Relaxed crystal structures

MnPd4Au3 (I4/mmm), relaxed in r2SCAN:
{"group": "I4/mmm", "cell": {"a": 5.771, "c": 7.637}, "sites": [["Mn", "2a", 0, 0, 0], ["Au", "2b", 0, 0, 0.5], ["Au", "4c", 0, 0.5, 0], ["Pd", "8f", 0.25, 0.25, 0.25]]}
